Relaxed surfaces of Ga3AsSe2Te (Cm)

Miller indices refer to the conventional cell with roughly a = 13.2 Å, b = 3.9 Å, c = 6.8 Å, beta = 98.5°. A slab's termination, or an adsorbate's site, needn't be the most stable one. Unless it was free, the lattice is the bulk crystal's, which may come from another functional.

A (010) slab (6 As, 18 Ga, 12 Se and 6 Te atoms), relaxed in r2SCAN+rVV10 with the first 14 atoms held:
42
Lattice="6.8863 0 0 -2.2996 13.0821 0 0 0 24.0682" pbc="T T F"
Te 0.305 2.449 11.053
Ga 4.746 3.056 11.053
As 4.696 5.523 11.053
Ga 2.445 6.485 11.053
Se 2.231 8.903 11.053
Se 0.125 12.085 11.053
Ga -2.206 13.002 11.053
Se 3.381 2.361 13.015
Se 1.275 5.544 13.015
Ga -1.056 6.461 13.015
Te -0.845 8.99 13.015
Ga 3.597 9.597 13.015
As 3.546 12.064 13.015
Ga 1.295 13.026 13.015
Te -0.285 2.088 6.115
As 4.87 5.612 6.914
Se 2.311 8.81 7.127
Se 0.154 12.317 7.068
Ga 0.32 0.071 7.507
Ga 4.875 3.299 7.508
Ga 2.816 6.612 7.626
Te -0.811 9.009 8.876
Ga -1.047 6.474 9.044
Ga 3.6 9.529 9.026
Se 3.38 2.355 9.13
Se 1.276 5.472 9.136
As 3.503 12.041 9.109
Ga 1.246 12.978 9.056
Se 2.23 8.896 14.938
Se 0.127 12.013 14.932
Ga 4.749 2.988 15.042
As 4.652 5.5 14.959
Ga 2.396 6.437 15.012
Ga -2.197 13.015 15.025
Te 0.339 2.468 15.192
Ga 3.966 0.071 16.442
Ga -0.83 6.612 16.561
Ga 3.725 9.84 16.56
Se 3.46 2.269 16.941
Se 1.304 5.776 17
As 3.72 12.153 17.154
Te -1.435 8.629 17.953

A (001) slab (2 As, 6 Ga, 4 Se and 2 Te atoms), relaxed in r2SCAN+rVV10 with the first 6 atoms held:
14
Lattice="3.9233 0 0 1.9616 6.6413 0 0 0 26.3335" pbc="T T F"
As 1.962 2.015 10.496
Ga 3.923 1.288 11.775
Te 1.962 5.474 12.421
Se 3.923 2.594 13.912
Ga 1.962 1.87 15.228
Se 3.923 6.093 15.436
Se 3.923 1.301 7.108
Ga 1.962 0.764 8.334
Se 3.923 4.933 8.666
Ga 1.962 4.42 10.037
Ga 1.962 5.702 16.916
As 1.962 3.235 17.293
Ga 3.923 2.341 18.352
Te 3.923 0.008 19.297

A (20-1) slab (3 As, 9 Ga, 6 Se and 3 Te atoms), relaxed in r2SCAN+rVV10 with the first 9 atoms held:
21
Lattice="3.9233 0 0 1.9616 8.7002 0 0 0 28.9308" pbc="T T F"
Ga 1.962 8.699 11.446
Se 3.923 4.696 12.307
Ga 1.962 3.273 12.876
Se 1.962 7.851 13.803
Ga 3.923 6.372 14.063
Te 1.962 2.117 15.114
As 3.923 5.611 16.389
Ga 1.962 4.158 16.623
Se 3.923 0.155 17.485
Se 1.962 0.654 7.078
Ga 1.962 8.314 8.037
Se 3.923 3.702 8.444
Ga 1.962 2.463 8.975
Te 1.962 6.65 9.869
As 1.962 1.442 11.208
Ga 3.923 7.42 18.072
Se 1.962 3.354 18.938
Ga 3.923 1.873 19.253
Te 3.923 6.332 20.391
Ga 1.962 0.022 21.261
As 3.923 1.391 21.632

A (100) slab (4 As, 12 Ga, 8 Se and 4 Te atoms), relaxed in r2SCAN+rVV10 with the first 14 atoms held:
28
Lattice="6.8863 0 0 0 7.8466 0 0 0 24.8753" pbc="T T F"
Se 2.231 0 10.51
Se 2.231 3.923 10.51
Te 6.041 1.962 10.597
Te 6.041 5.885 10.597
Ga 3.597 1.962 11.204
Ga 3.597 5.885 11.204
Se 0.125 0 13.693
As 3.546 1.962 13.671
Se 0.125 3.923 13.693
As 3.546 5.885 13.671
Ga 4.681 0 14.609
Ga 1.295 1.962 14.633
Ga 4.681 3.923 14.609
Ga 1.295 5.885 14.633
As 4.751 0 6.92
As 4.75 3.923 6.923
Se 1.295 1.961 7.215
Se 1.295 5.885 7.215
Ga 2.586 0 8.003
Ga 5.773 1.961 7.97
Ga 2.584 3.923 8.005
Ga 5.773 5.885 7.97
Se 1.074 1.955 17.037
Se 1.074 5.892 17.037
Te 4.814 0 17.165
Ga 2.346 3.923 17.156
Te 4.86 3.923 17.233
Ga 2.365 0 18.541

A (310) slab (4 As, 12 Ga, 8 Se and 4 Te atoms), relaxed in r2SCAN+rVV10 with the first 11 atoms held:
28
Lattice="6.8863 0 0 -1.1498 8.7987 0 0 0 26.7143" pbc="T T F"
As 3.546 5.032 11.49
Ga 1.295 5.747 12.134
Te 6.041 0.123 12.351
Ga 3.597 0.574 12.757
Se 0.125 3.736 12.963
Ga 4.681 4.417 13.576
Se 1.081 7.545 13.751
As 3.546 2.408 14.407
Ga 1.295 3.123 15.05
Te 4.892 6.298 15.268
Ga 2.447 6.749 15.674
Se 1.306 0.398 7.337
Ga 6.022 0.59 8.215
Te 5.443 3.093 8.346
As 3.553 7.422 8.419
Ga 1.388 8.276 9.136
Ga 3.725 3.023 10.136
Se 0.133 6.327 10.077
Ga 4.667 7.062 10.558
Se 2.239 1.3 10.854
Se 0.077 1.071 15.742
Ga 4.632 1.629 16.537
Se 1.058 4.93 16.659
As 2.515 8.357 17.526
Ga 1.61 0.722 17.595
Ga 2.473 3.695 18.198
Te 4.942 3.483 18.381
Se 1.117 2.168 19.375

A (10-1) slab (4 As, 12 Ga, 8 Se and 4 Te atoms), relaxed in r2SCAN+rVV10 with the first 9 atoms held:
28
Lattice="3.9233 0 0 0 13.8628 0 0 0 28.2122" pbc="T T F"
Ga 0 9.409 11.438
Ga 1.962 12.727 11.381
Se 0 2.445 13.628
Se 1.962 5.931 13.837
As 1.962 12.89 13.824
Te 0 9.172 13.946
Ga 0 4.656 14.63
Ga 0 11.629 14.584
Ga 1.962 1.338 14.687
Se 0 4.839 7.074
Se 1.962 8.172 7.173
Ga 0 7.269 8.156
Ga 1.962 4.19 8.333
Se 1.962 10.472 10.402
Te 1.962 3.318 10.647
As 0 7.079 10.605
Se 0 13.825 10.553
Ga 1.962 5.831 11.322
Se 1.962 8.255 16.944
As 0 4.907 17.088
Se 0 11.715 17.084
Te 1.962 1.106 17.268
Ga 1.962 3.577 17.442
Ga 0 7.205 18.034
Ga 1.962 10.515 17.964
As 1.962 10.828 20.378
Ga 0 9.422 20.521
Te 0 6.867 20.554
